Relaxed structures from a DFT study of these cases:
- interstitial Cl in Al3V (I4/mmm)
- off-center Cl on Al's site in Al3V (I4/mmm)
- off-center Cl on V's site in Al3V (I4/mmm)

They can include metastable forms and reference structures, such as a clean host or a free molecule. Learned potentials proposed many of the starting structures, and made any amorphous part.

A periodic cell (Al192ClV63), relaxed in r2SCAN:
256
Lattice="0 0 -16.4825 0 -14.9803 8.2412 -14.9803 0 8.2412" pbc="T T T"
Cl 0 0 -15.594
Al 0 -2.047 -14.341
Al -2.047 0 -14.341
V -1.868 -1.868 -12.391
Al 0 0 -12.351
Al 0 -3.787 -12.316
Al -3.787 0 -12.316
Al 0 -9.363 -10.303
Al -1.877 -7.492 -10.305
Al -3.748 -5.621 -10.301
Al 0 -5.63 -10.292
Al -1.876 -3.752 -10.297
Al -5.621 -3.748 -10.301
Al -7.492 -1.877 -10.305
Al -3.752 -1.876 -10.297
Al 0 -1.872 -10.298
Al -9.363 0 -10.303
Al -5.63 0 -10.292
Al -1.872 0 -10.298
V 0 -11.224 -8.237
Al -1.881 -9.352 -8.246
V -3.749 -7.487 -8.242
V 0 -7.496 -8.241
Al -5.617 -5.617 -8.243
Al -1.874 -5.62 -8.238
V -7.487 -3.749 -8.242
V -3.742 -3.742 -8.245
V 0 -3.744 -8.244
Al -9.352 -1.881 -8.246
Al -5.62 -1.874 -8.238
Al -1.871 -1.871 -8.236
V -11.224 0 -8.237
V -7.496 0 -8.241
V -3.744 0 -8.244
V 0 0 -8.241
Al -3.776 -13.069 -6.191
Al -5.634 -11.219 -6.18
Al -1.911 -11.204 -6.191
Al -7.495 -9.358 -6.181
Al 0 -9.371 -6.177
Al -3.761 -9.346 -6.18
Al -9.358 -7.495 -6.181
Al -5.622 -7.485 -6.181
Al -1.873 -7.491 -6.18
Al -11.219 -5.634 -6.18
Al -7.485 -5.622 -6.181
Al -3.745 -5.618 -6.183
Al 0 -5.619 -6.181
Al -13.069 -3.776 -6.191
Al -9.346 -3.761 -6.18
Al -5.618 -3.745 -6.183
Al -1.871 -3.746 -6.181
Al -11.204 -1.911 -6.191
Al -7.491 -1.873 -6.18
Al -3.746 -1.871 -6.181
Al 0 -1.869 -6.173
Al -9.371 0 -6.177
Al -5.619 0 -6.181
Al -1.869 0 -6.173
Al 0 -12.934 -6.1
Al -12.934 0 -6.1
V -1.868 -13.112 -4.15
V -13.112 -1.868 -4.15
V -5.628 -13.099 -4.115
Al -7.494 -11.23 -4.121
Al -3.753 -11.228 -4.119
Al 0 -11.193 -4.075
V -9.361 -9.361 -4.125
V -5.621 -9.359 -4.119
V -1.881 -9.353 -4.115
Al -11.23 -7.494 -4.121
Al -7.49 -7.49 -4.121
Al -3.751 -7.487 -4.121
Al 0 -7.487 -4.121
V -13.099 -5.628 -4.115
V -9.359 -5.621 -4.119
V -5.62 -5.62 -4.125
V -1.875 -5.621 -4.126
Al -11.228 -3.753 -4.119
Al -7.487 -3.751 -4.121
Al -3.747 -3.747 -4.125
Al 0 -3.748 -4.114
V -9.353 -1.881 -4.115
V -5.621 -1.875 -4.126
V -1.873 -1.873 -4.115
Al -11.193 0 -4.075
Al -7.487 0 -4.121
Al -3.748 0 -4.114
Al 0 0 -4.055
Al -11.22 -13.094 -2.066
Al -7.492 -13.104 -2.063
Al -3.752 -13.104 -2.055
Al 0 -13.109 -2.057
Al -13.094 -11.22 -2.066
Al -9.355 -11.226 -2.065
Al -5.621 -11.232 -2.06
Al -1.876 -11.228 -2.055
Al -11.226 -9.355 -2.065
Al -7.488 -9.359 -2.063
Al -3.748 -9.359 -2.06
Al 0 -9.35 -2.05
Al -13.104 -7.492 -2.063
Al -9.359 -7.488 -2.063
Al -5.621 -7.492 -2.063
Al -1.877 -7.489 -2.063
Al -11.232 -5.621 -2.06
Al -7.492 -5.621 -2.063
Al -3.754 -5.625 -2.065
Al 0 -5.618 -2.061
Al -13.104 -3.752 -2.055
Al -5.625 -3.754 -2.065
Al -1.886 -3.761 -2.066
Al -9.359 -3.748 -2.06
Al -11.228 -1.876 -2.055
Al -7.489 -1.877 -2.063
Al -3.761 -1.886 -2.066
Al 0 -1.905 -2.053
Al -13.109 0 -2.057
Al -9.35 0 -2.05
Al -5.618 0 -2.061
Al -1.905 0 -2.053
Al -13.069 -13.069 -0.023
Al -9.352 -13.099 -0.005
Al -5.62 -13.107 0.003
Al -1.871 -13.109 0.005
V -11.208 -11.208 -0.004
V -7.487 -11.232 -0.001
V -3.742 -11.239 -0.004
V 0 -11.236 -0.003
Al -13.099 -9.352 -0.005
Al -9.353 -9.353 -0.004
Al -5.617 -9.364 -0.002
Al -1.874 -9.36 0.003
V -11.232 -7.487 -0.001
V -7.49 -7.49 -0.002
V -3.749 -7.493 -0.001
V 0 -7.484 0.001
Al -13.107 -5.62 0.003
Al -9.364 -5.617 -0.002
Al -5.628 -5.628 -0.004
Al -1.881 -5.628 -0.005
V -3.772 -3.772 -0.004
V 0 -3.756 0.004
V -11.239 -3.742 -0.004
V -7.493 -3.749 -0.001
Al -13.109 -1.871 0.005
Al -9.36 -1.874 0.003
Al -5.628 -1.881 -0.005
Al -1.911 -1.911 -0.023
V -11.236 0 -0.003
V -7.484 0 0.001
V -3.756 0 0.004
Al -11.204 -13.069 2.05
Al -7.491 -13.108 2.061
Al -3.746 -13.11 2.061
Al 0 -13.112 2.068
Al -13.069 -11.204 2.05
Al -9.346 -11.219 2.061
Al -5.618 -11.235 2.058
Al -1.871 -11.234 2.061
Al -7.485 -9.358 2.06
Al -3.745 -9.362 2.058
Al 0 -9.361 2.061
Al -11.219 -9.346 2.061
Al -13.108 -7.491 2.061
Al -9.358 -7.485 2.06
Al -5.622 -7.495 2.06
Al -1.873 -7.489 2.061
Al -11.235 -5.618 2.058
Al -7.495 -5.622 2.06
Al -3.761 -5.634 2.061
Al 0 -5.609 2.065
Al -5.634 -3.761 2.061
Al -1.911 -3.776 2.05
Al -13.11 -3.746 2.061
Al -9.362 -3.745 2.058
Al -11.234 -1.871 2.061
Al -7.489 -1.873 2.061
Al -3.776 -1.911 2.05
Al -13.112 0 2.068
Al -9.361 0 2.061
Al -5.609 0 2.065
V -13.112 -13.112 4.091
V -9.353 -13.099 4.126
V -5.621 -13.105 4.116
V -1.873 -13.107 4.126
Al -11.228 -11.228 4.123
Al -7.487 -11.23 4.12
Al -3.747 -11.233 4.116
Al 0 -11.232 4.128
V -13.099 -9.353 4.126
V -9.359 -9.359 4.122
V -5.62 -9.361 4.117
V -1.875 -9.36 4.116
Al -11.23 -7.487 4.12
Al -7.49 -7.49 4.12
Al -3.751 -7.494 4.12
Al 0 -7.493 4.12
V -13.105 -5.621 4.116
V -9.361 -5.62 4.117
V -5.621 -5.621 4.122
V -1.881 -5.628 4.126
Al -7.494 -3.751 4.12
Al -3.753 -3.753 4.123
Al -11.233 -3.747 4.116
V -13.107 -1.873 4.126
V -9.36 -1.875 4.116
V -5.628 -1.881 4.126
Al -11.232 0 4.128
Al -7.493 0 4.12
Al -11.228 -13.104 6.186
Al -7.489 -13.104 6.178
Al -3.761 -13.094 6.176
Al 0 -13.075 6.188
Al -13.104 -11.228 6.186
Al -9.359 -11.232 6.181
Al -5.625 -11.226 6.177
Al -1.886 -11.22 6.176
Al -11.232 -9.359 6.181
Al -7.492 -9.359 6.179
Al -3.754 -9.355 6.177
Al -13.104 -7.489 6.178
Al -9.359 -7.492 6.179
Al -5.621 -7.488 6.179
Al -11.226 -5.625 6.177
Al -7.488 -5.621 6.179
Al -13.094 -3.761 6.176
Al -9.355 -3.754 6.177
Al -11.22 -1.886 6.176
Al -13.075 0 6.188
Al -13.109 -13.109 8.246
Al -9.36 -13.107 8.244
Al -5.628 -13.099 8.237
Al -1.911 -13.069 8.218
V -11.239 -11.239 8.237
V -7.493 -11.232 8.24
V -3.772 -11.208 8.237
Al -13.107 -9.36 8.244
Al -9.364 -9.364 8.24
Al -5.628 -9.353 8.238
V -11.232 -7.493 8.24
V -7.49 -7.49 8.24
Al -13.099 -5.628 8.237
Al -9.353 -5.628 8.238
V -11.208 -3.772 8.237
Al -13.069 -1.911 8.218
Al -11.234 -13.11 10.302
Al -7.489 -13.108 10.302
Al -13.11 -11.234 10.302
Al -9.362 -11.235 10.3
Al -11.235 -9.362 10.3
Al -13.108 -7.489 10.302
V -13.107 -13.107 12.367
V -9.36 -13.105 12.357
Al -11.233 -11.233 12.357
V -13.105 -9.36 12.357
